Relaxed structures from a DFT study of dicobalt hexacarbonyl tert-butylacetylene adsorbed on a free monolayer of WSe2

They can include metastable forms and reference structures, such as a clean host or a free molecule. Learned potentials proposed many of the starting structures, and made any amorphous part.

A slab (C12Co2H10O6Se32W16), relaxed in r2SCAN+rVV10 with the first atom held:
78
Lattice="13.1999 0 0 -6.5999 11.4314 0 0 0 27" pbc="T T F"
Se 1.65 0.953 5
Se 4.95 0.953 5.001
Se 8.25 0.953 4.997
Se 11.548 0.953 4.997
Se -0.003 3.811 4.997
Se 3.3 3.809 5
Se 6.602 3.811 4.999
Se 9.898 3.811 5.001
Se -1.652 6.668 5
Se 1.649 6.668 4.996
Se 4.951 6.668 4.995
Se 8.252 6.667 5.001
Se -3.299 9.524 4.998
Se 0 9.525 4.996
Se 3.3 9.526 4.996
Se 6.6 9.525 4.995
W -0.004 1.906 6.661
W 3.3 1.904 6.667
W 6.603 1.906 6.664
W 9.899 1.905 6.663
W -1.652 4.763 6.665
W 1.647 4.765 6.66
W 4.953 4.766 6.661
W 8.249 4.763 6.667
W -3.3 7.621 6.666
W 0 7.62 6.662
W 3.3 7.62 6.66
W 6.599 7.621 6.661
W -4.951 10.473 6.661
W -1.649 10.475 6.662
W 1.65 10.478 6.66
W 4.95 10.478 6.66
Se 1.64 0.944 8.32
Se 4.96 0.946 8.326
Se 8.252 0.949 8.328
Se 11.549 0.951 8.328
Se -0.001 3.811 8.327
Se 3.3 3.823 8.321
Se 6.598 3.811 8.333
Se 9.899 3.809 8.331
Se -1.649 6.669 8.33
Se 1.65 6.669 8.328
Se 4.951 6.672 8.326
Se 8.248 6.67 8.33
Se -3.299 9.527 8.332
Se 0.003 9.524 8.326
Se 3.3 9.525 8.325
Se 6.597 9.524 8.326
H 3.26 1.924 10.245
H 0.307 2.03 11.043
H 1.503 4.336 11.183
C 3.293 1.899 11.32
O 7.134 1.828 11.62
O 4.634 5.366 11.616
O -5.26 10.152 11.57
O -0.921 10.308 11.629
C 6.113 2.143 12.024
C 4.567 4.299 12.023
C -4.455 10.85 11.988
C -1.801 10.925 12.018
C 0.155 2.093 12.124
H -0.797 2.596 12.308
C 1.293 4.318 12.255
C 2.593 2.236 12.412
H 0.313 4.771 12.42
H 0.086 1.081 12.524
Co 3.415 0.455 12.599
Co 4.51 2.654 12.616
C 1.294 2.878 12.795
H 2.039 4.928 12.766
C 1.09 2.893 14.308
C 3.298 0.175 14.358
C 4.655 2.901 14.377
H 0.146 3.382 14.555
H 1.062 1.879 14.709
H 1.894 3.438 14.807
O 3.221 0.005 15.484
O 4.735 3.058 15.505

A slab (C12Co2H10O6Se32W16), relaxed in r2SCAN+rVV10 with the first atom held:
78
Lattice="13.1999 0 0 -6.5999 11.4314 0 0 0 27" pbc="T T F"
Se 1.65 0.953 5
Se 11.546 0.949 5.004
Se 4.949 0.952 5.004
Se 8.245 0.951 5.003
Se -0.002 3.808 5
Se 3.299 3.808 5.004
Se 6.595 3.806 5.005
Se 9.897 3.807 4.999
Se -1.653 6.665 4.999
Se 1.648 6.665 5
Se 4.946 6.663 5.002
Se 8.248 6.664 4.998
Se -3.301 9.525 4.999
Se -0.003 9.525 5
Se 3.297 9.524 5.006
Se 6.596 9.524 5.004
W 0 1.905 6.664
W 3.299 1.903 6.668
W 6.598 1.902 6.671
W 9.894 1.905 6.666
W -1.653 4.76 6.664
W 1.647 4.76 6.666
W 4.948 4.761 6.67
W 8.248 4.761 6.664
W -3.303 7.618 6.663
W -0.003 7.618 6.663
W 3.296 7.615 6.667
W 6.598 7.613 6.664
W -4.948 10.478 6.663
W -1.652 10.476 6.666
W 1.644 10.477 6.667
W 4.947 10.475 6.671
Se 4.948 0.949 8.334
Se 8.249 0.95 8.337
Se 1.649 0.951 8.33
Se 11.547 0.962 8.326
Se -0.003 3.809 8.332
Se 3.296 3.809 8.334
Se 6.6 3.81 8.334
Se 9.897 3.811 8.33
Se -1.653 6.666 8.328
Se 1.644 6.664 8.33
Se 4.948 6.667 8.336
Se 8.251 6.663 8.329
Se -3.302 9.522 8.331
Se -0.005 9.521 8.331
Se 3.287 9.517 8.33
Se 6.609 9.515 8.323
H 4.999 10.48 10.245
H -5.247 10.663 11.037
H 0.092 1.506 11.171
C 4.973 10.452 11.319
O 10.119 2.44 11.613
O 2.695 7.35 11.621
O 7.034 7.338 11.575
O 1.139 10.255 11.634
C 10.224 1.377 12.024
C 3.551 7.997 12.014
C 6.206 8.01 11.989
C 2.151 10.604 12.035
C -5.092 10.74 12.116
C 0.303 1.498 12.244
H -4.157 11.277 12.291
H 1.268 1.982 12.407
C 5.667 10.81 12.409
H -4.986 9.734 12.524
Co 4.902 9.004 12.598
Co 3.738 11.168 12.62
C 0.347 0.061 12.788
H -0.462 2.086 12.752
C 0.553 0.085 14.3
C 5.029 8.726 14.356
C 3.591 11.41 14.382
H 1.485 0.6 14.543
H -5.99 10.504 14.703
H -0.264 0.608 14.799
O 10.108 0.133 15.51
O 5.114 8.558 15.482

A slab (C12Co2H10O6Se32W16), relaxed in r2SCAN+rVV10 with the first atom held:
78
Lattice="13.1999 0 0 -6.5999 11.4314 0 0 0 27" pbc="T T F"
Se 1.65 0.953 5
Se 4.951 0.954 5
Se 8.248 0.954 5
Se 11.548 0.953 5
Se -0.001 3.811 4.999
Se 3.302 3.813 4.998
Se 6.599 3.813 5.003
Se 9.896 3.813 4.999
Se -1.652 6.671 4.999
Se 1.65 6.671 4.999
Se 4.95 6.669 5.003
Se 8.248 6.669 5.003
Se -3.3 9.525 4.999
Se -0.001 9.527 5.001
Se 3.299 9.525 4.999
Se 6.599 9.524 4.998
W -0.001 1.904 6.664
W 3.303 1.908 6.663
W 6.599 1.906 6.667
W 9.896 1.908 6.663
W -1.655 4.766 6.661
W 1.653 4.766 6.661
W 4.949 4.764 6.668
W 8.249 4.764 6.668
W -3.301 7.622 6.666
W -0.001 7.621 6.665
W 3.299 7.622 6.666
W 6.599 7.623 6.668
W -4.951 10.475 6.662
W -1.652 10.48 6.664
W 1.65 10.48 6.664
W 4.949 10.476 6.662
Se 1.659 0.947 8.323
Se 11.54 0.948 8.323
Se 4.95 0.953 8.33
Se 8.249 0.953 8.331
Se -0.001 3.82 8.317
Se 3.298 3.812 8.332
Se 6.599 3.811 8.334
Se 9.9 3.812 8.332
Se -1.651 6.669 8.33
Se 1.649 6.669 8.33
Se 4.949 6.67 8.333
Se 8.249 6.67 8.334
Se -3.3 9.527 8.331
Se -0.001 9.528 8.329
Se 3.299 9.527 8.33
Se 6.599 9.528 8.332
H 0 1.91 10.275
H -1.274 4.605 11.099
H 1.324 4.583 11.108
C -0.001 1.883 11.35
O 3.699 2.193 11.593
O 9.495 2.251 11.606
O 4.933 9.872 11.643
O -4.985 9.843 11.655
C 2.718 1.795 12.027
C 10.473 1.839 12.033
C -5.142 10.899 12.064
C 5.103 10.924 12.056
C -1.226 4.788 12.176
C 1.274 4.766 12.185
H 1.255 5.846 12.348
H -1.187 5.868 12.337
C 0.004 2.674 12.432
Co 1.22 1.136 12.647
Co 11.963 1.156 12.646
H -2.142 4.41 12.633
H 2.18 4.37 12.647
C 0.016 4.128 12.796
C 0.012 4.337 14.307
C 1.516 1.135 14.408
C 11.668 1.152 14.406
H 0.015 5.404 14.539
H -0.877 3.895 14.761
H 0.893 3.887 14.768
O 1.699 1.144 15.535
O 11.487 1.159 15.534

A slab (C12Co2H10O6Se32W16), relaxed in r2SCAN+rVV10 with the first atom held:
78
Lattice="13.1999 0 0 -6.5999 11.4314 0 0 0 27" pbc="T T F"
Se 1.65 0.953 5
Se 4.953 0.952 5.002
Se 8.253 0.951 5.006
Se 11.55 0.953 5.004
Se 0.001 3.81 5.002
Se 3.3 3.811 5
Se 6.603 3.807 4.997
Se 9.901 3.807 4.999
Se -1.647 6.669 4.998
Se 1.651 6.668 5.004
Se 4.949 6.67 4.995
Se 8.253 6.667 4.995
Se -3.295 9.525 4.996
Se 0.003 9.525 5.005
Se 3.3 9.526 5.005
Se 6.598 9.526 4.995
W -0.001 1.905 6.667
W 3.303 1.904 6.664
W 6.602 1.906 6.667
W 9.902 1.906 6.67
W -1.653 4.765 6.663
W 1.65 4.764 6.667
W 4.957 4.766 6.659
W 8.252 4.762 6.662
W -3.298 7.62 6.661
W 0.001 7.619 6.669
W 3.302 7.619 6.668
W 6.601 7.62 6.658
W -4.949 10.471 6.658
W -1.649 10.477 6.666
W 1.652 10.478 6.671
W 4.953 10.478 6.667
Se 1.651 0.938 8.32
Se 4.952 0.952 8.33
Se 8.251 0.954 8.335
Se 11.553 0.952 8.336
Se -0.008 3.815 8.328
Se 3.312 3.817 8.321
Se 6.602 3.813 8.329
Se 9.899 3.814 8.331
Se -1.653 6.669 8.33
Se 1.652 6.667 8.336
Se 4.957 6.669 8.327
Se 8.251 6.668 8.325
Se -3.301 9.523 8.329
Se -0.001 9.525 8.334
Se 3.304 9.524 8.334
Se 6.603 9.52 8.326
H 1.707 2.803 10.275
H 3.411 0.367 11.139
H 4.672 2.652 11.104
C 1.679 2.821 11.349
O 3.752 5.914 11.611
O 6.817 10.825 11.641
O 11.045 3.025 11.658
O -0.588 5.925 11.678
C 0.324 0.458 12.047
C 2.922 5.248 12.029
C -1.145 2.67 12.057
C 0.267 5.273 12.066
C 3.609 0.337 12.213
C 4.814 2.529 12.181
H 5.746 1.982 12.343
C 2.37 2.447 12.435
H -2.027 11.279 12.37
Co 0.44 2.099 12.643
H 4.918 3.516 12.632
Co 1.615 4.257 12.64
H -3.76 11.161 12.691
C 3.645 1.753 12.808
C 3.83 1.675 14.321
C 0.291 1.851 14.403
C 1.755 4.52 14.399
H 4.762 1.159 14.559
H 3.01 1.128 14.789
H 3.873 2.672 14.762
O 0.207 1.692 15.531
O 1.85 4.679 15.526
